Relaxed structures: Al0.375Ga0.625N/Al0.25Ga0.75N on GaN(0001)

Each layer is strained to the substrate's lattice, and an alloy is one quasirandom cell.

A superlattice of the two layers (Al15Ga33N48), relaxed in r2SCAN:
96
Lattice="6.364 0 0 -3.182 5.5114 0 0 0 30.6133" pbc="T T T"
N 3.186 1.838 0.595
N 1.551 4.569 0.602
N -0.002 1.882 0.67
N -1.552 4.568 0.668
Ga 1.599 0.921 1.249
Ga 4.768 0.909 1.249
Ga 3.173 3.673 1.248
Al 0.01 3.679 1.266
N 1.598 0.921 3.192
N 4.77 0.876 3.207
N 0.041 3.698 3.169
N 3.146 3.692 3.21
Ga 0 1.84 3.803
Ga 3.186 1.837 3.828
Ga -1.586 4.591 3.807
Al 1.59 4.593 3.812
N 1.625 4.614 5.711
N 0.001 1.797 5.755
N 3.183 1.835 5.793
N -1.622 4.614 5.764
Al 1.588 0.921 6.344
Al 4.777 0.915 6.333
Ga 0.006 3.674 6.337
Al 3.178 3.678 6.324
N 1.553 0.939 8.24
N 4.811 0.937 8.231
N 3.18 3.679 8.212
N 0.002 3.635 8.281
Al -0.002 1.835 8.866
Ga 3.184 1.838 8.851
Ga -1.594 4.595 8.868
Ga 1.593 4.597 8.869
N 3.184 1.839 10.803
N -0.003 1.878 10.769
N -1.559 4.572 10.826
N 1.557 4.575 10.819
Ga 1.581 0.922 11.415
Ga 4.781 0.919 11.423
Al 0.002 3.669 11.413
Ga 3.179 3.679 11.431
N 0.036 3.692 13.317
N 1.585 0.918 13.364
N 4.778 0.878 13.381
N 3.147 3.697 13.387
Ga -0.003 1.848 13.987
Ga 3.184 1.838 13.976
Ga -1.582 4.585 13.979
Al 1.581 4.588 13.973
N 3.183 1.837 15.92
N -0.005 1.878 15.946
N -1.558 4.568 15.942
N 1.55 4.569 15.877
Ga 1.591 0.917 16.54
Ga 4.769 0.905 16.54
Al 0.006 3.678 16.535
Ga 3.169 3.677 16.539
N 0.04 3.698 18.431
N 1.627 0.938 18.489
N 4.737 0.895 18.504
N 3.144 3.655 18.506
Ga -0.001 1.844 19.074
Al 3.184 1.837 19.085
Ga -1.584 4.589 19.079
Al 1.586 4.591 19.081
N -0.001 1.84 21.023
N 3.182 1.834 20.983
N -1.587 4.592 21.032
N 1.585 4.593 20.978
Ga 4.771 0.916 21.641
Ga 3.175 3.672 21.631
Ga 1.592 0.923 21.651
Ga 0.005 3.674 21.656
N 1.555 0.939 23.615
N 4.809 0.937 23.607
N 0.001 3.634 23.611
N 3.179 3.675 23.585
Al -0.002 1.839 24.22
Ga 3.183 1.836 24.214
Ga -1.59 4.591 24.221
Ga 1.589 4.593 24.222
N -0.003 1.877 26.127
N 3.184 1.838 26.161
N -1.56 4.572 26.183
N 1.558 4.575 26.176
Ga 1.584 0.922 26.776
Ga 4.779 0.92 26.784
Al 0.002 3.669 26.767
Ga 3.179 3.676 26.792
N 1.623 0.939 28.731
N 4.743 0.898 28.747
N 0.038 3.692 28.662
N 3.148 3.656 28.753
Ga -0.001 1.849 29.33
Al 3.186 1.839 29.32
Ga -1.58 4.586 29.324
Al 1.584 4.588 29.316
